Relaxed structures: amorphous Si71Ca29 oxynitride with 66% N

A learned potential made each cell by melting and quenching, and DFT then relaxed it at 0 K.

A cell of the glass, with its volume free (Ca13N38O20Si32), relaxed in r2SCAN+rVV10:
103
Lattice="10.9975 0 0 0 10.9975 0 0 0 10.9975" pbc="T T T"
O 0.447 4.693 0.262
Si 9.325 8.479 0.304
O 2.945 3.686 0.529
Si 3.562 8.018 0.458
N 3.548 9.763 0.473
Si 0.316 10.037 0.544
Si 5.377 5.981 0.631
N 5.303 7.643 0.567
N 9.598 10.204 0.729
Ca 2.915 1.068 0.817
Ca 5.246 3.196 0.77
N 6.789 10.071 0.908
O 0.971 2.165 1.047
N 7.585 1.414 1.185
Si 1.479 3.778 1.185
Si 8.24 10.804 1.517
O 9.173 7.966 1.914
N 2.892 7.8 2.026
N 1.247 10.261 1.963
N 5.301 5.222 2.094
Si 2.78 9.491 2.099
O 4.039 1.928 2.567
N 1.382 4.27 2.769
N 9.46 5.372 2.9
Si 8.784 6.889 3.027
O 8.43 10.575 3.113
N 3.819 10.199 3.343
O 7.166 6.781 3.352
Si 10.928 4.624 3.526
Ca 3.019 6.022 3.473
Ca 10.521 9.671 3.538
Si 6.119 5.36 3.599
Ca 6.47 9.31 3.615
Si 4.465 0.855 3.659
Ca 7.946 1.733 3.667
Ca 1.479 2.121 3.876
N 7.113 3.972 3.94
N 9.997 3.263 4.215
Si 8.71 4.384 4.151
N 5.977 0.639 4.325
O 9.464 7.633 4.396
O 0.184 0.576 4.791
N 0.38 5.72 4.813
N 5.105 5.62 4.937
O 3.352 0.972 5.009
Si 3.312 10.238 5.015
Si 9.985 6.482 5.477
N 1.928 9.52 5.525
O 8.763 5.362 5.554
O 1.847 3.416 5.715
Si 6.047 10.993 5.942
Si 1.466 4.983 5.972
N 7.311 9.827 5.992
O 4.647 9.928 5.97
Si 0.781 10.675 5.991
N 2.657 6.129 6.191
O 10.328 9.689 6.201
Ca 6.539 3.908 6.317
Si 4.244 5.65 6.404
Ca 10.761 2.456 6.921
Si 8.671 10.223 6.878
O 8.779 0.857 7.138
N 6.05 1.254 7.099
N 10.155 7.071 7.078
O 0.386 4.722 7.226
Ca 3.5 1.899 7.321
N 1.048 0.561 7.388
N 4.479 4.323 7.546
Ca 3.179 8.35 7.464
O 4.879 6.787 7.616
Si 10.402 8.695 7.652
O 7.977 3.062 7.95
Si 7.45 1.48 8.033
Si 10.569 5.793 8.132
Ca 7.174 7.872 8.098
N 8.986 9.311 8.237
N 7.016 5.501 8.277
N 0.934 8.921 8.432
Si 5.372 5.395 8.601
Si 1.545 10.608 8.7
N 3.237 10.57 8.723
Si 7.915 4.371 9.108
N 9.589 4.861 9.133
O 0.684 6.366 9.147
N 0.921 2.934 9.32
Ca 2.615 4.922 9.611
O 5.63 9.409 9.645
N 7.562 1.043 9.679
Si 1.163 7.794 9.8
Si 4.289 10.425 10.024
Si 10.64 3.88 10.057
N 2.773 7.444 10.077
N 4.923 5.225 10.229
N 0.868 0.127 10.261
Si 0.401 1.747 10.451
N 7.945 7.934 10.512
N 4.915 0.938 10.61
N 9.855 2.448 10.649
N 7.412 3.735 10.575
Si 8.204 2.286 10.797
Si 6.501 0.536 10.941
Si 6.509 8.677 10.932
N 0.046 8.38 10.951

A cell of the glass, with its volume free (Ca12N36O18Si30), relaxed in r2SCAN+rVV10:
96
Lattice="10.674 0 0 0 10.674 0 0 0 10.674" pbc="T T T"
Si 7.035 6.96 0.024
O 5.795 4.147 0.108
Si 1.537 8.336 0.105
N 1.081 5.196 0.228
N 3.181 8.63 0.233
Si 3.978 7.162 0.573
N 5.581 7.549 0.61
Ca 9.354 2.537 0.715
Ca 2.793 0.313 0.782
N 7.742 5.81 1.037
N 6.485 10.542 1.044
O 1.107 2.049 1.107
O 4.53 1.797 1.409
Si 6.731 4.551 1.486
N 0.775 7.66 1.493
Ca 9.823 9.513 1.642
Si 1.456 6.02 1.672
N 3.204 6.445 1.952
Si 5.368 0.556 2.097
N 7.507 3.147 2.054
Ca 6.018 8.636 2.459
O 4.132 10.134 2.473
O 5.468 4.949 2.558
Ca 9.405 6.291 2.585
Si 0.845 1.752 2.685
O 8.268 8.341 2.746
N 0.837 5.189 3.008
N 0.626 0.054 3.123
N 9.834 2.138 3.187
Si 4.2 5.821 3.196
Ca 2.526 8.777 3.268
Si 8.396 3.145 3.516
Ca 4.795 3.034 3.564
N 5.895 0.896 3.671
N 2.017 2.447 3.791
O 4.945 7.082 3.949
Si 1.775 4.288 4.045
N 8.447 4.753 4.022
Si 10.059 0.659 4.199
N 3.349 4.897 4.276
Si 8.215 8.818 4.283
N 8.556 10.481 4.394
Si 7.14 0.796 4.745
O 6.694 8.593 4.814
O 9.331 7.84 4.932
N 7.838 2.356 5.049
O 3.989 9.021 5.246
Ca 4.243 0.526 5.386
Si 5.213 7.972 5.355
Si 1.56 2.151 5.496
Si 8.323 4.969 5.609
N 0.18 1.097 5.668
N 1.195 3.858 5.663
O 4.958 3.117 5.815
O 6.382 0.241 6.173
N 9.74 5.587 6.296
Si 9.661 7.253 6.411
N 2.597 1.559 6.691
Si 8.23 2.442 6.75
Ca 3.215 4.86 6.676
N 7.008 4.939 6.667
O 0.519 7.797 6.687
Si 0.137 4.401 6.921
N 5.397 7.258 6.852
Si 5.792 3.601 7.092
Si 10.231 1.37 7.24
N 9.728 3.084 7.239
N 8.675 0.778 7.258
N 8.276 7.549 7.433
Si 6.804 6.539 7.495
Si 7.051 0.581 7.667
N 6.823 2.377 7.742
O 2.166 9.714 7.887
Si 2.21 0.726 8.091
Si 0.979 8.571 8.051
N 1.113 4.857 8.206
N 4.738 4.108 8.32
N 0.54 1.046 8.615
N 10.127 9.184 8.59
Ca 4.79 8.598 8.918
Si 9.008 7.918 8.978
N 6.451 10.448 8.976
N 6.501 6.25 9.156
O 3.188 1.133 9.342
N 1.451 7.493 9.255
Si 0.664 5.947 9.448
O 9.752 6.494 9.357
Si 5.24 5.128 9.543
Si 10.338 10.546 9.588
Ca 2.094 3.404 9.929
Ca 5.434 1.923 9.951
O 3.907 5.978 10.031
N 7.99 8.397 10.275
Si 7.435 10.145 10.394
N 8.986 0.329 10.479
O 0.833 9.907 10.658

A cell of the glass, with its volume free (Ca13N38O20Si32), relaxed in r2SCAN+rVV10:
103
Lattice="10.7903 0 0 0 10.7903 0 0 0 10.7903" pbc="T T T"
Si 6.066 1.54 0.096
Si 2.915 1.462 0.181
N 4.449 2.114 0.264
Si 10.675 1.296 0.455
Si 5.347 9.579 0.542
N 1.376 2.293 0.647
Si 8.224 3.262 0.586
Ca 8.333 9.22 0.657
O 0.211 5.403 0.873
N 10.759 8.379 1.013
N 2.563 10.654 1.038
N 5.998 8.101 1.11
Si 3.081 5.479 1.231
N 6.939 2.454 1.402
O 4.649 5.591 1.623
Si 0.591 6.916 1.593
O 8.78 4.356 1.669
N 2.282 6.939 1.657
O 10.311 0.64 1.936
N 4.868 10.218 2.13
O 2.581 4.226 2.204
Si 1.694 2.849 2.321
Si 10.227 4.843 2.259
Ca 6.742 5.13 2.435
N 7.926 10.24 2.562
Si 3.342 0.137 2.672
Ca 0.874 9.606 2.734
Ca 4.213 7.873 2.849
N 0.169 3.44 2.946
N 10.341 6.414 3.014
Si 6.346 10.169 3.046
N 2.59 1.651 3.135
Si 9.117 0.426 3.152
Si 6.834 2.239 3.253
N 8.558 1.994 3.642
O 5.873 6.485 3.843
Ca 4.107 4.951 3.924
N 5.993 3.48 4.006
N 6.099 0.802 4.054
Si 9.742 3.164 4.196
N 2.965 10.016 4.159
O 10.078 10.396 4.228
N 8.913 4.654 4.388
N 6.177 9.074 4.402
Si 9.43 6.231 4.51
O 3.361 6.904 4.758
O 8.147 7.288 4.895
Si 6.468 7.481 4.919
Ca 4.131 2.083 4.98
Ca 0.944 0.86 5.177
Si 6.255 10.484 5.383
O 2.934 3.926 5.478
N 10.338 2.555 5.616
O 10.318 6.647 5.848
Ca 7.43 3.575 5.89
Si 3.308 10.145 5.875
Ca 9.157 9.24 6.149
Si 3.76 7.181 6.262
O 4.912 10.474 6.298
N 5.545 7.257 6.43
N 2.733 0.815 6.527
O 7.42 10.589 6.451
N 2.946 8.677 6.812
Si 2.577 4.364 6.976
Si 10.582 3.045 7.163
N 0.803 4.53 7.293
O 3.285 5.897 7.27
Si 10.788 6.036 7.301
N 0.342 9.952 7.298
N 7.008 5.076 7.598
Si 1.468 8.776 7.742
Si 6.384 6.632 7.811
O 0.995 7.196 7.805
Si 2.44 1.638 7.979
N 9.037 3.231 8.003
O 7.696 7.76 7.961
N 0.651 1.873 8.112
N 3.092 3.221 8.116
Si 10.662 0.347 8.434
O 9.024 0.595 8.359
N 9.574 5.874 8.524
Ca 6.051 10.518 8.469
Si 8.297 4.659 8.593
Si 8.429 1.954 9.059
Si 8.798 7.276 9.145
N 6.757 2.023 9.312
N 5.523 6.6 9.301
O 9.795 8.541 9.309
N 2.739 0.73 9.402
Ca 4.937 3.957 9.471
Ca 3.302 7.106 9.477
N 1.726 8.87 9.496
Ca 0.998 4.063 9.815
N 4.331 9.237 10.026
O 7.792 4.318 10.155
Si 2.871 9.988 10.173
N 10.773 10.767 10.164
Si 0.23 9.068 10.308
O 2.906 5.098 10.444
N 9.381 2.26 10.602
N 8.034 7.013 10.582
Si 6.394 7.14 10.612
N 6.513 10.671 10.783

A cell of the glass, with its volume free (Ca13N38O20Si32), relaxed in r2SCAN+rVV10:
103
Lattice="10.871 0 0 0 10.871 0 0 0 10.871" pbc="T T T"
Ca 0.635 7.304 0.018
N 0.199 4.329 0.083
N 8.947 10.304 0.319
Si 8.121 6.928 0.445
Si 10.699 10.483 0.408
Ca 3.83 6.224 0.653
N 2.374 2.841 0.809
Si 6.588 4.274 0.838
O 9.647 6.762 0.818
O 4.154 9.629 0.817
Si 3.81 0.321 1.005
O 0.593 9.209 1.085
Si 6.43 1.401 1.19
Si 1.356 4.197 1.3
O 5.038 4.541 1.28
N 7.389 5.69 1.467
N 4.843 1.466 1.594
N 7.439 8.213 1.564
N 10.852 0.833 1.688
O 7.059 2.87 1.725
Si 1.412 1.748 1.792
N 1.758 5.791 1.787
Si 8.212 9.79 1.799
O 7.031 0.096 2.003
O 2.496 0.498 2.014
Ca 9.608 4.916 2.214
N 0.866 3.182 2.671
Si 7.391 6.902 2.795
O 3.661 7.202 2.847
Ca 2.082 9.273 2.764
Ca 4.655 3.249 3.15
N 9.117 9.997 3.183
Si 10.346 0.287 3.338
Si 2.272 6.161 3.371
O 6.034 6.824 3.71
N 8.668 6.78 3.836
Si 4.704 7.623 4.043
O 9.612 1.596 4.099
Ca 7.406 0.68 4.219
Si 1.687 3.371 4.151
N 2.693 4.741 4.178
O 2.81 2.133 4.34
N 1.551 7.388 4.332
O 4.948 9.228 4.274
N 0.687 10.509 4.358
N 8.983 4.195 4.483
Ca 10.116 8.432 4.692
N 6.38 2.795 5.052
Si 9.931 2.891 5.108
Si 8.848 5.848 5.264
N 0.644 3.192 5.468
O 4.035 7.114 5.467
Si 7.664 3.76 5.595
N 4.627 0.746 5.724
Si 2.438 7.731 5.737
Si 4.496 9.914 5.774
Si 3.141 1.667 5.907
N 2.807 9.415 5.897
Si 1.375 10.47 5.905
N 10.105 6.562 6.112
N 7.519 5.292 6.321
N 7.737 0.026 6.408
Si 5.485 2.171 6.356
Ca 1.858 4.842 6.424
N 8.875 2.673 6.511
N 3.957 2.95 6.716
N 1.968 0.904 6.796
O 0.322 9.767 7.004
O 7.768 8.128 7.136
N 5.365 9.307 7.094
Ca 5.779 6.691 7.155
N 1.835 7.056 7.224
Si 8.017 1.424 7.295
Si 7.012 9.653 7.265
Si 0.02 6.714 7.549
N 6.498 2.151 7.777
N 3.881 5.386 7.893
Ca 0.261 1.791 8.099
Si 3.735 3.763 8.214
N 0.061 5.177 8.289
Ca 8.525 4.784 8.552
Si 3.006 6.683 8.563
N 10.164 8.007 8.637
Ca 3.335 10.035 8.6
Si 8.436 8.157 8.692
Si 0.377 9.408 8.662
O 8.823 1.209 8.752
N 2.117 3.318 8.962
N 7.586 9.695 8.954
O 1.745 8.699 9.188
O 4.144 7.63 9.294
Si 6.218 2.56 9.455
N 4.529 2.911 9.486
Si 1.016 4.621 9.535
N 0.192 10.787 9.628
N 7.658 7.029 9.692
O 2.157 5.936 9.814
Si 8.12 0.174 9.874
N 6.992 3.925 10.098
Si 3.065 2.431 10.192
O 3.203 0.773 10.326
N 6.741 1.117 10.386
Ca 5.838 8.773 10.437

A cell of the glass, with its volume free (Ca13N36O19Si30), relaxed in r2SCAN+rVV10:
98
Lattice="10.7244 0 0 0 10.7244 0 0 0 10.7244" pbc="T T T"
O 2.674 9.059 0.024
N 9.154 2.241 0.127
O 0.513 0.265 0.2
N 9.321 7.738 0.335
Ca 2.272 1.949 0.4
Ca 5.767 7.051 0.438
N 10.382 5.071 0.515
N 6.325 3.017 0.702
N 1.537 6.728 0.755
O 4.428 1.516 1.113
Si 10.547 6.655 1.141
Si 7.884 2.363 1.228
O 7.44 0.61 1.382
Si 2.433 8.074 1.376
Si 8.512 7.836 1.826
Si 5.057 2.817 2.034
O 7.167 7.044 2.126
N 3.992 7.94 2.114
N 3.933 4.012 2.293
O 1.623 2.427 2.392
N 1.331 8.906 2.392
N 8.157 3.297 2.574
Ca 10.384 3.632 2.596
N 8.757 9.352 2.6
N 9.913 7.169 2.668
Si 7.476 10.402 2.872
Si 10.416 8.839 3.073
N 5.765 10.174 3.104
Si 2.58 3.512 3.17
O 1.611 4.858 3.286
Si 4.559 8.985 3.377
N 5.731 2.32 3.531
Ca 4.365 6.028 3.738
Si 7.061 3.475 3.817
O 10.022 1.682 3.917
O 6.372 4.907 4.08
Si 1.836 8.719 4.11
Ca 1.355 0.928 4.198
N 7.6 0.559 4.307
Si 5.853 0.746 4.305
N 3.253 9.744 4.312
Ca 8.166 6.366 4.421
O 5.336 7.999 4.52
Si 1.203 5.814 4.571
N 2.205 7.145 4.569
N 0.273 9.392 4.553
N 2.737 2.894 4.743
O 10.341 5.584 4.719
Si 8.786 1.624 4.907
N 7.8 3.035 5.342
Ca 4.783 3.189 5.649
N 5.028 0.716 5.776
O 1.819 5.017 5.982
Si 3.655 10.324 5.982
Si 1.833 3.332 6.091
N 0.254 2.886 6.235
Si 5.334 7.868 6.207
N 4.919 6.24 6.446
N 2.133 0.275 6.511
O 9.118 0.997 6.458
N 8.13 5.685 6.687
O 6.908 8.122 6.727
Ca 10.622 9.833 6.721
Si 7.669 4.047 6.835
O 0.592 7.691 6.815
Ca 10.356 5.083 6.894
N 4.212 8.962 6.928
Ca 2.713 6.868 7.036
Ca 6.853 1.358 7.443
Si 9.966 2.215 7.351
N 6.089 3.827 7.472
N 2.595 2.851 7.614
Si 7.651 6.965 7.722
Si 5.468 5.401 7.834
Si 1.916 1.175 7.934
N 8.77 3.258 7.916
Si 0.13 7.476 8.324
N 9.073 7.772 8.352
N 0.123 1.337 8.541
O 3.95 5.181 8.618
N 0.83 6.03 8.786
Si 3.193 3.783 8.906
N 6.509 6.341 8.883
N 0.356 8.958 9.242
Ca 4.498 9.696 9.213
N 2.582 0.357 9.263
N 6.124 0.783 9.617
O 4.186 2.764 9.67
Si 9.39 8.778 9.726
Ca 8.468 4.439 9.944
N 8.768 10.384 9.861
Si 1.515 9.982 9.994
Si 9.959 0.984 10.064
O 2.076 4.088 10.104
Si 1.091 5.426 10.337
Si 5.338 1.98 10.472
Si 7.185 10.539 10.531
O 6.483 9.113 10.719
